Relaxed point defects in Ca2Bi10O17 (P1)

Each is one defect in a periodic cell, named by the atoms that it adds and removes. Nearby atoms may have rearranged, and its site needn't be the most stable one. Unless it was free, the lattice is the bulk crystal's, which may come from another functional.

V in place of one Bi atom (Bi29Ca6O51V, charge -4), loosely relaxed in r2SCAN+rVV10:
87
Lattice="9.9387 -5.7323 0.0359 2.6746 6.1172 9.3609 0.6345 -8.1273 9.5864" pbc="T T T"
O 7.362 -4.314 0.723
O 1.787 -0.982 0.983
O 9.744 -5 2.436
O 5.565 -3.027 2.631
Bi 7.448 -4.291 2.814
Bi 3.525 -4.102 3.24
Bi 5.377 -0.95 3.202
Bi 1.518 -0.628 3.355
O 3.431 -1.87 3.851
O 6.36 -1.461 5.971
Bi 0.76 -3.345 6.104
Bi 8.222 -2.488 6.072
Bi 2.947 0.563 6.06
O 8.831 -7.981 6.184
Bi 5.544 -6.118 6.2
O 8.611 -0.251 6.186
O 1.351 -1.204 6.421
O 6.587 -4.077 6.516
Bi 2.021 4.074 6.516
Bi 4.725 -2.71 6.741
Bi 6.768 0.78 6.691
Bi 7.213 -9.329 6.776
Bi 2.193 -6.549 6.764
Bi 9.53 -5.726 6.751
O 11.223 -4.298 7.244
O 3.966 -5.295 7.393
O 4.262 -0.54 7.39
O 6.454 -7.309 7.652
O 1.329 -3.665 8.138
O 8.703 -2.62 8.146
O 2.853 3.875 8.437
O 9.111 -6.069 8.715
O 6.828 0.513 8.723
O 7.597 -9.591 8.796
O 1.886 -6.898 8.76
O 5.207 -2.88 8.762
Bi 9.77 -10.465 9.406
Bi 7.393 -3.835 9.499
Ca 11.259 -3.368 9.504
Ca 4.96 -0.725 9.583
Bi 8.832 -0.406 9.573
Ca 12.245 0.293 9.591
V 4.447 3.558 9.607
Ca 5.951 -11.082 9.668
Ca 7.486 -7.445 9.726
Ca 3.563 -4.273 9.666
Bi 4.027 -7.652 9.819
Bi 11.245 -6.924 9.821
O 2.69 0.527 10.03
O 5.377 -5.84 10.26
O 7.241 -1.83 10.315
O 5.836 2.753 10.288
O 9.488 -8.578 10.483
O 10.719 -1.312 10.533
O 9.326 -3.987 10.579
O 3.098 -2.18 10.586
O 5.667 -8.855 10.681
O 1.605 -4.831 10.674
O 3.279 2.898 10.744
O 8.377 0.104 11.645
O 5.218 -0.284 11.805
O 3.429 -7.141 11.854
O 7.717 -6.638 11.928
O 10.639 -6.479 11.851
O 6.911 -3.916 12.026
Bi 3.283 1.064 12.078
O 3.909 -4.263 12.196
Bi 5.628 -5.659 12.362
Bi 7.068 -1.495 12.438
Bi 9.143 -4.659 12.508
Bi 9.396 -8.234 12.596
Bi 1.606 -5.494 12.606
O 11.27 -3.632 12.622
Bi 10.952 -1.548 12.647
O 9.332 -10.599 12.652
Bi 3.391 -2.279 12.691
O 9.026 -2.34 13.237
O 11.486 -8.87 13.411
O 4.351 -5.368 15.483
O 4.204 -2.688 15.459
Bi 10.792 -6.638 15.646
Bi 6.025 -3.856 15.584
O 6.573 -1.648 15.649
O 11.765 -4.571 16.018
O 9.092 -5.805 16.66
O 11.824 -7.72 17.094
O 6.311 -4.152 17.621

V in place of one Bi atom (Bi29Ca6O51V, charge -3, atomic moments summing to 0.9 μB), loosely relaxed in r2SCAN+rVV10:
87
Lattice="9.9387 -5.7323 0.0359 2.6746 6.1172 9.3609 0.6345 -8.1273 9.5864" pbc="T T T"
O 7.372 -4.35 0.701
O 1.748 -0.997 0.984
O 9.769 -4.955 2.386
O 5.733 -2.956 2.58
Bi 7.47 -4.281 2.796
Bi 3.334 -4.119 3.145
Bi 5.293 -1.017 3.164
Bi 1.432 -0.582 3.332
O 3.405 -1.754 3.752
O 6.396 -1.462 5.964
O 3.787 2.718 6.019
Bi 0.791 -3.369 6.15
Bi 8.249 -2.5 6.079
Bi 2.937 0.559 6.056
O 8.896 -8.007 6.222
Bi 5.555 -6.114 6.177
O 8.661 -0.27 6.205
O 6.596 -4.082 6.501
O 1.386 -1.222 6.455
Bi 2.064 4.058 6.541
Bi 4.747 -2.691 6.714
Bi 6.819 0.766 6.67
Bi 7.239 -9.346 6.772
Bi 2.193 -6.622 6.759
Bi 9.546 -5.762 6.766
O 11.254 -4.322 7.238
O 3.929 -5.243 7.279
O 4.265 -0.524 7.361
O 6.528 -7.255 7.599
O 8.725 -2.642 8.148
O 1.316 -3.663 8.187
O 2.798 3.903 8.482
O 5.188 -2.852 8.722
O 6.844 0.538 8.7
O 7.574 -9.589 8.792
O 1.893 -6.882 8.76
O 9.17 -6.066 8.754
Bi 9.748 -10.475 9.435
Bi 7.387 -3.823 9.485
Ca 11.226 -3.371 9.498
Ca 5.908 -11.115 9.645
Ca 3.539 -4.27 9.614
Ca 4.95 -0.675 9.555
Bi 8.833 -0.389 9.576
Ca 12.233 0.285 9.573
V 4.439 3.511 9.63
Ca 7.483 -7.432 9.705
Bi 3.988 -7.678 9.842
Bi 11.256 -6.976 9.797
O 2.62 0.486 9.979
O 5.337 -5.826 10.242
O 7.209 -1.819 10.304
O 9.436 -8.592 10.501
O 5.869 2.625 10.476
O 9.286 -3.952 10.6
O 3.167 -2.173 10.608
O 10.7 -1.303 10.572
O 5.644 -8.861 10.681
O 1.608 -4.81 10.679
O 3.238 2.789 10.756
O 8.316 0.158 11.623
O 10.623 -6.471 11.833
O 5.248 -0.063 11.758
O 3.451 -7.18 11.902
O 7.723 -6.623 11.897
O 6.856 -3.909 12.047
Bi 3.136 1.015 12.076
O 3.882 -4.315 12.244
Bi 5.621 -5.667 12.33
Bi 7.062 -1.455 12.412
Bi 9.082 -4.637 12.517
Bi 9.424 -8.163 12.584
Bi 11.534 -11.186 12.651
O 9.314 -10.575 12.673
O 11.216 -3.633 12.702
Bi 3.447 -2.317 12.689
Bi 10.94 -1.541 12.663
O 8.977 -2.31 13.202
O 11.504 -8.808 13.366
O 4.281 -2.742 15.503
Bi 10.814 -6.635 15.624
Bi 6.101 -3.906 15.672
O 6.619 -1.682 15.73
O 11.782 -4.578 16.033
O 9.112 -5.798 16.633
O 11.881 -7.703 17.047
O 6.41 -4.21 17.723

V in place of one Bi atom (Bi29Ca6O51V, charge +2), loosely relaxed in HSE06:
87
Lattice="9.9387 -5.7323 0.0359 2.6746 6.1172 9.3609 0.6345 -8.1273 9.5864" pbc="T T T"
O 7.095 -4.307 0.715
O 1.767 -1.295 0.936
O 9.754 -5.029 2.253
Bi 7.602 -4.232 2.741
Bi 3.701 -4.174 3.081
Bi 1.568 -1.056 3.097
O 5.88 -2.961 3.254
Bi 5.369 -0.968 3.252
O 3.49 -1.738 3.717
O 1.451 -0.433 5.638
O 3.254 1.868 5.882
Bi 5.536 -5.941 6.011
Bi 8.007 -2.357 6.061
O 6.205 -1.231 6.149
O 9.256 -7.985 6.231
Bi 0.982 -3.543 6.238
O 8.589 -0.166 6.199
O 6.355 -3.934 6.37
Bi 7.539 -9.375 6.645
Bi 4.592 -2.583 6.627
V 2.454 0.568 6.646
Bi 6.822 0.977 6.628
Bi 2.067 3.925 6.567
Bi 9.138 -5.879 6.789
O 3.841 -5.247 7.121
O 7.022 -6.778 7.21
O 3.551 -0.444 7.51
O 11.191 -4.422 7.625
O 8.468 -2.594 8.062
O 1.388 -3.592 8.248
O 2.605 3.745 8.521
O 5.029 -2.734 8.61
O 6.596 0.649 8.614
O 7.732 -9.401 8.65
O 2.012 -6.996 8.803
O 9.289 -6.216 8.754
Ca 6.156 -10.892 9.442
Ca 3.519 -4.28 9.45
Bi 7.166 -3.674 9.41
Ca 12.286 0.14 9.492
Bi 4.682 2.858 9.493
Ca 4.823 -0.665 9.599
Bi 9.876 -10.431 9.7
Ca 7.507 -7.351 9.664
Ca 10.971 -3.319 9.678
Bi 8.601 -0.16 9.715
Bi 11.298 -6.876 9.804
Bi 3.965 -7.828 9.932
O 2.702 0.761 10.211
O 5.18 -5.869 10.256
O 9.69 -8.438 10.438
O 6.967 -1.765 10.356
O 9 -3.934 10.519
O 10.479 -1.138 10.572
O 6.549 2.686 10.567
O 1.79 -4.892 10.691
O 3.159 -2.188 10.706
O 5.833 -8.847 10.759
O 7.778 -6.516 11.83
O 10.639 -6.384 11.836
O 5.15 0.11 11.8
O 8.029 0.243 11.776
O 9.335 -10.554 12.048
O 3.312 -7.35 11.967
O 4.192 2.683 12.053
O 6.72 -3.919 12.188
O 11.214 -3.434 12.194
Bi 5.587 -5.723 12.318
Bi 3.017 0.913 12.253
Bi 8.934 -4.718 12.395
Bi 6.868 -1.532 12.446
Bi 9.512 -8.182 12.518
Bi 1.707 -5.753 12.537
O 3.798 -4.494 12.517
Bi 10.69 -1.488 12.623
Bi 3.4 -2.496 12.748
O 8.82 -2.212 13.173
O 11.425 -8.769 13.43
Bi 10.832 -6.78 15.532
Bi 6.453 -3.793 15.619
O 4.482 -3.105 15.643
O 11.989 -4.546 15.782
O 6.82 -1.755 15.945
Bi 4.937 -0.706 16.176
O 9.268 -5.688 16.536
O 12.005 -7.823 16.875
O 6.695 -4.298 17.608

V in place of one Bi atom (Bi29Ca6O51V, charge +1, atomic moments summing to 0.7 μB), loosely relaxed in HSE06:
87
Lattice="9.9387 -5.7323 0.0359 2.6746 6.1172 9.3609 0.6345 -8.1273 9.5864" pbc="T T T"
O 7.081 -4.328 0.74
O 1.785 -1.254 0.971
O 9.769 -5.05 2.333
Bi 7.578 -4.263 2.774
Bi 3.646 -4.221 3.057
Bi 1.625 -0.937 3.132
O 5.857 -3.027 3.299
Bi 5.37 -1.026 3.27
O 3.491 -1.817 3.656
O 2.289 0.41 5.084
Bi 5.568 -6.06 6.074
Bi 8.064 -2.479 6.064
O 6.247 -1.38 6.14
O 9.106 -8.052 6.172
Bi 0.776 -3.681 6.2
O 8.591 -0.276 6.164
O 3.805 2.339 6.398
O 6.403 -4.031 6.473
Bi 4.629 -2.711 6.606
Bi 6.797 0.83 6.608
V 2.881 0.887 6.57
Bi 7.33 -9.198 6.707
Bi 1.952 4.089 6.676
Bi 9.648 -5.832 6.81
O 3.891 -5.319 7.168
O 3.761 -0.377 7.315
O 6.74 -7.109 7.4
O 11.367 -4.412 7.488
O 8.586 -2.638 8.08
O 1.295 -3.677 8.19
O 5 -2.783 8.604
O 6.565 0.563 8.601
O 2.482 3.831 8.623
O 7.717 -9.425 8.687
O 2.049 -7.082 8.775
O 9.196 -5.949 8.798
Bi 7.219 -3.735 9.334
Ca 6.125 -10.917 9.44
Ca 3.533 -4.337 9.485
Bi 4.632 2.894 9.521
Bi 9.797 -10.428 9.64
Ca 10.87 -3.343 9.644
Ca 4.841 -0.713 9.569
Ca 12.266 0.2 9.562
Ca 7.494 -7.329 9.671
Bi 8.585 -0.173 9.731
Bi 11.262 -6.88 9.799
Bi 3.978 -7.885 9.871
O 2.629 0.72 10.158
O 5.287 -5.855 10.25
O 9.635 -8.445 10.422
O 6.935 -1.847 10.362
O 6.523 2.617 10.536
O 1.727 -4.921 10.63
O 8.924 -3.866 10.638
O 3.106 -2.19 10.647
O 10.447 -1.128 10.604
O 5.84 -8.891 10.788
O 10.662 -6.433 11.828
O 5.096 0.068 11.767
O 7.991 0.229 11.774
O 3.325 -7.32 11.889
O 7.773 -6.501 11.864
O 4.148 2.664 11.964
O 9.308 -10.576 12.095
O 11.192 -3.456 12.159
Bi 2.988 0.899 12.203
Bi 5.582 -5.779 12.324
O 3.824 -4.473 12.37
Bi 9.507 -8.199 12.522
Bi 1.686 -5.696 12.515
Bi 8.899 -4.705 12.489
O 6.735 -3.969 12.496
Bi 6.884 -1.583 12.46
Bi 10.736 -1.509 12.639
Bi 3.383 -2.492 12.695
O 8.851 -2.191 13.225
O 11.43 -8.858 13.336
Bi 10.752 -6.708 15.578
Bi 6.218 -3.922 15.668
O 4.335 -2.974 15.666
O 6.699 -1.813 15.714
O 11.811 -4.639 15.85
Bi 4.929 -0.69 16.145
O 9.148 -5.819 16.618
O 11.898 -7.745 16.976
O 6.637 -4.122 17.705

V in place of one Bi atom (Bi29Ca6O51V), loosely relaxed in HSE06:
87
Lattice="9.9387 -5.7323 0.0359 2.6746 6.1172 9.3609 0.6345 -8.1273 9.5864" pbc="T T T"
O 7.114 -4.3 0.736
O 1.745 -1.246 0.936
O 9.765 -5.063 2.361
Bi 7.551 -4.315 2.788
Bi 3.624 -4.233 3.018
Bi 1.628 -0.896 3.128
O 5.825 -3.08 3.25
Bi 5.381 -1.066 3.255
O 3.494 -1.814 3.692
O 2.188 0.402 5.052
Bi 5.55 -5.941 6.012
Bi 8.178 -2.402 6.112
O 6.306 -1.418 6.113
Bi 1.373 -3.302 6.159
O 9.359 -8.111 6.276
O 8.623 -0.244 6.263
O 3.669 2.318 6.366
V 2.774 0.848 6.548
Bi 7.638 -9.417 6.594
O 7.038 -4.39 6.604
Bi 4.419 -2.454 6.589
Bi 6.812 0.837 6.579
Bi 2.008 4.088 6.637
Bi 2.23 -6.693 6.773
Bi 8.882 -5.922 6.794
O 6.99 -7.037 7.098
O 3.904 -5.242 7.182
O 3.823 -0.408 7.253
O 11.336 -4.542 7.514
O 1.417 -3.711 8.244
O 8.642 -2.571 8.169
O 4.964 -2.771 8.537
O 7.646 -9.38 8.625
O 6.563 0.562 8.578
O 2.463 3.829 8.61
O 2.052 -7.016 8.774
O 8.996 -5.934 8.809
Bi 7.206 -3.736 9.295
Ca 6.117 -10.917 9.4
Bi 9.811 -10.42 9.383
Ca 3.491 -4.331 9.537
Ca 12.254 0.222 9.549
Bi 4.59 2.897 9.501
Ca 10.818 -3.342 9.597
Ca 4.835 -0.704 9.559
Ca 7.424 -7.378 9.719
Bi 8.559 -0.185 9.705
Bi 3.951 -7.917 9.841
Bi 11.22 -6.848 9.772
O 2.579 0.711 10.148
O 5.357 -5.911 10.208
O 6.923 -1.826 10.347
O 9.56 -8.512 10.414
O 6.496 2.631 10.5
O 1.604 -4.936 10.635
O 8.887 -3.882 10.644
O 3.051 -2.13 10.583
O 10.44 -1.12 10.61
O 5.837 -8.934 10.776
O 5.062 0.058 11.747
O 7.946 0.244 11.745
O 10.613 -6.442 11.795
O 3.375 -7.362 11.86
O 7.734 -6.521 11.898
O 4.114 2.663 11.882
O 3.865 -4.397 12.089
O 11.15 -3.479 12.149
Bi 2.971 0.914 12.222
Bi 5.54 -5.777 12.295
Bi 6.877 -1.586 12.446
O 9.328 -10.641 12.519
Bi 9.515 -8.233 12.508
Bi 1.575 -5.651 12.529
Bi 8.87 -4.734 12.488
O 6.726 -3.971 12.542
Bi 3.396 -2.475 12.619
Bi 10.739 -1.529 12.63
O 8.835 -2.142 13.21
O 11.461 -8.884 13.262
Bi 10.821 -6.657 15.596
O 4.383 -2.974 15.608
Bi 6.315 -3.804 15.661
O 6.755 -1.711 15.743
O 11.815 -4.826 16.176
O 9.102 -5.784 16.551
O 11.949 -7.755 16.965
O 6.614 -4.081 17.708
